Relaxed crystal structures

CaHgCd2Se4 (I-42m), relaxed in r2SCAN+rVV10:
{"group": "I-42m", "cell": {"a": 6.194, "c": 12.551}, "sites": [["Ca", "2a", 0, 0, 0], ["Hg", "2b", 0, 0, 0.5], ["Cd", "4d", 0, 0.5, 0.25], ["Se", "8i", 0.2601, 0.2601, 0.1311]]}
